Relaxed surfaces of ZnGeAl2N4 (I-42m)

Miller indices refer to the conventional cell with roughly a = 4.5 Å, c = 8.7 Å. A slab's termination, or an adsorbate's site, needn't be the most stable one. Unless it was free, the lattice is the bulk crystal's, which may come from another functional.

A (110) slab (8 Al, 4 Ge, 16 N and 4 Zn atoms), relaxed in r2SCAN with the first 16 atoms held:
32
Lattice="5.3837 0 0 -1.6861 5.1128 0 0 0 25.0868" pbc="T T F"
Zn 0 0 10.125
N 0.062 2.031 10.125
Ge 1.849 2.556 10.125
N 1.788 4.418 10.125
N 2.773 1.888 11.597
Al 2.692 0 11.702
Al -0.843 2.556 11.702
N -0.762 4.445 11.807
Ge 0 0 13.28
N -0.061 1.861 13.28
Zn 1.849 2.556 13.28
N 1.911 4.588 13.28
N -0.762 4.445 14.752
Al 2.692 0 14.857
Al -0.843 2.556 14.857
N 2.773 1.888 14.962
N -0.009 1.859 6.996
N 1.929 4.539 6.996
Zn 1.721 2.649 7.109
Ge 5.214 0.123 7.203
N -0.727 4.419 8.4
Al 2.698 0.005 8.511
Al 4.538 2.549 8.511
N 2.787 1.878 8.654
N 0.068 2.007 16.442
N 1.812 4.42 16.442
Ge 1.844 2.56 16.463
Zn -1.674 5.104 16.537
Al 2.503 0.087 17.824
Al 4.399 2.709 17.824
N 2.785 1.879 17.916
N -0.721 4.415 18.203

A (102) slab (14 Al, 7 Ge, 28 N and 7 Zn atoms), relaxed in r2SCAN:
56
Lattice="4.4616 0 0 0 12.4799 0 0 0 23.4719" pbc="T T F"
N 1.314 6.139 6.9
N 1.038 3.111 7.023
N 1.203 9.208 7.149
N 1.12 12.271 7.089
Zn 2.016 1.496 7.156
Al 2.065 4.524 7.23
Ge 2.06 7.657 7.305
Al 2.073 10.795 7.309
Al 0.02 2.968 8.533
N 3.465 10.787 8.512
Ge 0.029 12.37 8.548
N 3.314 4.468 8.625
Zn 0.027 6.074 8.566
N 3.329 7.734 8.628
Al 0.008 9.221 8.614
N 3.429 1.399 8.669
N 1.198 2.962 10.087
Al 2.249 1.388 10.16
Ge 2.253 4.486 10.186
Al 2.255 7.61 10.222
N 1.073 9.092 10.19
Zn 2.246 10.773 10.189
N 1.049 12.394 10.155
N 1.213 6.044 10.257
N 3.29 1.264 11.746
Zn 0.03 2.909 11.736
N 3.29 4.555 11.726
Al 0.027 6.011 11.744
N 3.455 7.607 11.666
Ge 0.032 9.149 11.736
Al 0.027 12.288 11.728
N 3.455 10.691 11.806
Al 2.255 10.688 13.25
N 1.213 12.255 13.215
Ge 2.253 1.333 13.286
Al 2.249 4.431 13.312
N 1.049 5.905 13.317
Zn 2.246 7.526 13.283
N 1.073 9.207 13.282
N 1.198 2.857 13.385
N 3.314 1.351 14.847
N 3.429 4.42 14.803
N 3.329 10.565 14.844
Al 0.02 2.851 14.939
Ge 0.029 5.929 14.924
Al 0.008 9.078 14.858
Zn 0.027 12.225 14.906
N 3.465 7.512 14.959
Al 2.065 1.295 16.242
Al 2.073 7.504 16.163
Ge 2.06 10.642 16.167
Zn 2.016 4.323 16.315
N 1.203 9.091 16.323
N 1.038 2.708 16.449
N 1.12 6.028 16.383
N 1.314 12.16 16.572

A (103) slab (20 Al, 10 Ge, 40 N and 10 Zn atoms), relaxed in r2SCAN:
80
Lattice="4.4616 0 0 0 15.9774 0 0 0 26.1219" pbc="T T F"
Ge 4.151 2.181 7.061
N 3.427 3.832 7.373
Al 4.221 5.385 7.829
N 3.284 6.921 7.896
N 1.817 11.255 7.856
Al 2.253 13.071 7.904
N 1.311 14.633 7.854
Zn 2.169 0.381 8.128
Zn 4.014 8.654 8.221
N 1.061 2.068 8.398
N 3.021 10.429 8.579
Al 2.178 3.553 8.731
Al 0.153 11.425 8.893
N 1.175 5.146 8.988
N 3.672 13.049 9.035
Ge 2.163 6.705 9.334
Ge 0.153 14.596 9.289
N 3.504 0.11 9.661
N 1.089 8.204 9.73
Al 0.018 1.697 9.965
Al 2.165 9.727 10.11
N 3.26 3.136 10.281
N 1.037 11.127 10.507
Zn 4.415 4.779 10.635
Zn 2.294 12.731 10.679
N 3.201 6.405 10.91
N 1.104 14.368 10.897
Al 2.285 15.807 11.135
Al 4.419 7.822 11.23
N 1.211 1.39 11.396
N 3.398 9.379 11.51
Ge 2.222 2.896 11.817
Ge 4.446 10.863 11.965
N 1.16 4.386 12.219
N 3.433 12.379 12.284
Al 2.2 5.96 12.445
Al 0.025 13.946 12.397
N 3.297 15.402 12.659
N 1.012 7.396 12.761
Zn 4.457 1.046 12.999
Zn 2.227 8.996 13.122
N 3.243 2.646 13.361
N 1.066 10.617 13.463
Al 4.431 4.082 13.677
Al 2.256 12.074 13.725
N 1.203 13.641 13.837
N 3.391 5.657 13.903
Ge 2.215 15.157 14.157
Ge 4.453 7.146 14.305
N 1.167 0.663 14.612
N 3.442 8.652 14.726
Al 2.188 2.22 14.892
Al 0.054 10.213 14.987
N 0.97 3.637 15.212
N 3.335 11.651 15.225
Zn 0.063 13.289 15.443
Zn 2.184 5.263 15.487
N 3.268 14.893 15.615
N 1.03 6.906 15.841
Al 4.395 0.315 16.012
Al 2.249 8.345 16.157
N 3.32 1.838 16.392
N 1.273 9.932 16.461
Ge 4.393 3.337 16.788
Ge 2.384 11.423 16.833
N 3.406 4.896 17.133
N 1.441 12.97 17.087
Al 2.384 14.594 17.229
Al 4.409 6.489 17.391
N 0.79 15.591 17.543
N 3.292 7.974 17.724
Zn 1.783 1.388 17.901
Zn 4.4 9.661 17.994
N 1.053 3.121 18.226
Al 0.022 12.949 18.217
Al 1.99 4.657 18.293
N 3.542 11.387 18.268
N 4.048 14.765 18.266
N 1.196 6.21 18.749
Ge 1.92 7.861 19.061

A (111) slab (28 Al, 14 Ge, 56 N and 14 Zn atoms), relaxed in r2SCAN with the first 44 atoms held:
112
Lattice="9.7994 0 0 4.0627 11.9476 0 0 0 24.324" pbc="T T F"
Ge 8.784 0.345 10.325
Zn 9.799 3.332 10.325
Ge 10.815 6.319 10.325
Zn 11.831 9.306 10.325
N 6.456 4.469 10.614
N 8.488 10.443 10.614
N 5.373 1.505 10.811
N 7.405 7.479 10.811
Al 6.842 2.672 11.066
Al 7.857 5.659 11.066
Al 8.873 8.646 11.066
Al 9.889 11.633 11.066
N 2.395 0.962 11.42
N 3.343 3.751 11.42
N 4.426 6.936 11.42
N 5.374 9.725 11.42
Ge 3.884 2.012 11.808
Zn 4.9 4.998 11.808
Ge 5.915 7.985 11.808
Zn 6.931 10.972 11.808
N 9.325 0.161 12.097
N 11.356 6.135 12.097
N 10.273 3.171 12.294
N 12.304 9.145 12.294
Al 0.926 1.351 12.55
Al 1.942 4.338 12.55
Al 2.958 7.325 12.55
Al 3.973 10.312 12.55
N 7.295 2.629 12.904
N 8.243 5.417 12.904
N 9.326 8.602 12.904
N 10.274 11.391 12.904
Zn 7.768 0.691 13.291
Ge 8.784 3.678 13.291
Zn 9.799 6.665 13.291
Ge 10.815 9.651 13.291
N 4.425 1.828 13.581
N 6.456 7.801 13.581
N 5.373 4.837 13.778
N 7.405 10.811 13.778
Al 4.81 0.03 14.033
Al 5.826 3.017 14.033
Al 6.842 6.004 14.033
Al 7.857 8.991 14.033
N 11.387 7.865 6.933
N 12.396 10.695 6.918
Ge 2.896 2.318 7.411
Ge 12.6 9.032 7.489
Zn 2.2 6.276 7.607
Zn 4.064 11.564 7.595
N 6.619 1.116 7.682
N 8.544 7.101 7.664
N 7.4 4.152 7.869
N 9.483 10.134 7.862
Al 9.818 8.329 7.971
Al 10.889 11.304 7.955
Al 7.617 2.427 8.257
Al 8.544 5.465 8.277
Zn 6.784 7.718 8.283
N 5.335 6.374 8.434
N 6.458 9.642 8.437
N 3.381 0.54 8.5
N 4.368 3.475 8.508
Ge 5.808 4.658 8.7
Ge 7.944 10.655 8.688
Zn 5.074 1.581 8.778
N 1.674 2.749 9.032
N 3.644 8.76 9.114
N 2.534 5.765 9.384
N 4.586 11.8 9.387
Al 1.982 1.018 9.601
Al 2.961 3.945 9.599
Al 4.067 6.96 9.564
Al 5.089 9.925 9.564
N 8.292 2.098 9.989
N 9.354 5.237 9.971
N 10.312 8.051 9.955
N 11.392 11.231 9.961
N 1.308 1.127 14.427
N 2.381 4.284 14.427
N 3.355 7.082 14.404
N 4.437 10.262 14.404
Zn 2.886 2.351 14.845
Ge 3.88 5.327 14.791
Zn 4.914 8.326 14.83
Ge 5.922 11.334 14.791
N 9.294 3.506 15.075
N 11.384 9.456 15.189
Al 11.662 7.628 15.286
Al 12.72 10.736 15.287
N 8.27 0.541 15.456
Al 9.687 1.72 15.465
Al 10.694 4.682 15.465
N 10.281 6.48 15.457
N 6.224 2.785 15.899
N 7.277 5.966 15.911
N 8.235 8.755 15.909
N 9.339 11.914 15.896
Zn 7.635 4.081 16.015
Zn 9.663 10.031 16.049
N 4.386 5.17 16.577
N 6.426 11.147 16.575
Al 3.683 0.45 16.724
Ge 6.74 1.045 16.696
Al 4.672 3.374 16.727
Al 5.674 6.45 16.724
Ge 8.759 7.014 16.702
Al 6.664 9.347 16.722
N 3.388 2.178 16.827
N 5.332 8.185 16.831
N 10.318 2.555 17.378
N 10.686 3.639 17.378
